Relaxed structures: P4/mmm FePt(001) on Fm-3m TiN(100)

5 cells of FePt(001) on 4 of TiN(100), with [2-10] along [011]; the film is strained by −1.8% and −1.8% in the plane and +2.0% along its normal. The learned potential PET-MAD placed the film on the substrate, for up to three pairs of terminations. DFT then relaxed up to 6 Å on each side of the interface, with the rest of the substrate held and the rest of the film rigid, and the same atoms of each slab alone.

The interface (20 Fe, 24 N, 20 Pt and 24 Ti atoms), relaxed in r2SCAN+rVV10:
88
Lattice="5.9858 0 0 0 5.9858 0 0 0 40.32" pbc="T T F"
N 0.001 0 7.247
N 2.994 0 7.247
N 0.001 2.993 7.247
N 2.994 2.993 7.247
Ti 1.496 1.494 7.429
Ti 4.489 1.494 7.429
Ti 1.496 4.487 7.429
Ti 4.489 4.487 7.429
N 1.496 1.495 9.41
N 4.489 1.495 9.41
Ti 2.991 2.991 9.43
Ti 5.984 2.991 9.43
N 1.496 4.488 9.41
N 4.489 4.488 9.41
Ti 2.991 5.984 9.43
Ti 5.984 5.984 9.43
Ti 1.494 1.496 11.51
Ti 4.487 1.496 11.51
N -0.001 2.992 11.54
N 2.992 2.992 11.54
Ti 1.494 4.489 11.51
Ti 4.487 4.489 11.51
N -0.001 5.984 11.54
N 2.992 5.984 11.54
N 1.494 1.496 13.632
N 4.487 1.496 13.63
N 1.494 4.489 13.63
N 4.488 4.489 13.623
Ti 2.995 0.008 13.655
Ti 2.982 2.996 13.655
Ti 5.979 2.983 13.655
Ti 0.007 5.981 13.655
Ti 4.488 1.496 15.741
Ti 1.494 4.489 15.741
Ti 1.494 1.496 15.753
N 2.992 2.992 15.75
N 5.984 2.993 15.75
Ti 4.487 4.488 15.753
N 2.991 5.984 15.75
N 5.982 5.985 15.75
Ti 3.055 0.063 17.808
Ti 5.92 2.929 17.809
Ti 2.927 3.056 17.809
Ti 0.061 5.921 17.808
N 1.495 1.496 17.889
N 4.487 4.489 17.859
N 4.488 1.496 18.01
N 1.494 4.489 18.009
Fe 1.498 1.497 19.858
Fe 4.978 0.353 20.019
Fe 4.008 2.646 20.018
Fe 0.356 4.006 20.018
Fe 2.649 4.977 20.02
Pt 4.494 4.492 21.821
Pt 3.275 0.893 21.858
Pt 5.711 2.105 21.858
Pt 2.106 3.274 21.859
Pt 0.894 5.71 21.857
Fe 5.083 0.299 23.748
Fe 3.904 2.699 23.748
Fe 0.301 3.902 23.748
Fe 2.7 5.082 23.748
Fe 1.5 1.498 23.763
Pt 3.296 0.9 25.64
Pt 5.69 2.098 25.64
Pt 2.099 3.295 25.64
Pt 4.493 4.492 25.64
Pt 0.902 5.689 25.64
Fe 5.092 0.302 27.532
Fe 1.5 1.499 27.532
Fe 3.895 2.696 27.532
Fe 0.303 3.893 27.532
Fe 2.698 5.09 27.532
Pt 3.296 0.9 29.425
Pt 5.69 2.098 29.425
Pt 2.099 3.295 29.425
Pt 4.493 4.492 29.425
Pt 0.902 5.689 29.425
Fe 5.092 0.302 31.317
Fe 1.5 1.499 31.317
Fe 3.895 2.696 31.317
Fe 0.303 3.893 31.317
Fe 2.698 5.09 31.317
Pt 3.296 0.9 33.209
Pt 5.69 2.098 33.209
Pt 2.099 3.295 33.209
Pt 4.493 4.492 33.209
Pt 0.902 5.689 33.209

The strained slab of P4/mmm FePt(001) alone (20 Fe and 20 Pt atoms), relaxed in r2SCAN+rVV10:
40
Lattice="5.9858 0 0 0 5.9858 0 0 0 26.88" pbc="T T F"
Fe 5.095 0.301 6.83
Fe 1.503 1.498 6.83
Fe 3.898 2.695 6.83
Fe 0.306 3.892 6.83
Fe 2.701 5.089 6.83
Pt 3.299 0.899 8.695
Pt 5.693 2.097 8.695
Pt 2.102 3.294 8.695
Pt 4.496 4.491 8.695
Pt 0.905 5.688 8.695
Fe 5.095 0.301 10.604
Fe 1.503 1.498 10.604
Fe 3.898 2.695 10.604
Fe 0.306 3.892 10.604
Fe 2.7 5.09 10.604
Pt 3.299 0.899 12.494
Pt 5.693 2.097 12.494
Pt 2.102 3.294 12.494
Pt 4.496 4.491 12.494
Pt 0.905 5.688 12.494
Fe 5.095 0.301 14.386
Fe 1.503 1.498 14.386
Fe 3.898 2.695 14.386
Fe 0.306 3.892 14.386
Fe 2.7 5.09 14.386
Pt 3.299 0.899 16.278
Pt 5.693 2.097 16.278
Pt 2.102 3.294 16.278
Pt 4.496 4.491 16.278
Pt 0.905 5.688 16.278
Fe 5.095 0.301 18.17
Fe 1.503 1.498 18.17
Fe 3.898 2.695 18.17
Fe 0.306 3.892 18.17
Fe 2.7 5.09 18.17
Pt 3.299 0.899 20.063
Pt 5.693 2.097 20.063
Pt 2.102 3.294 20.063
Pt 4.496 4.491 20.063
Pt 0.905 5.688 20.063
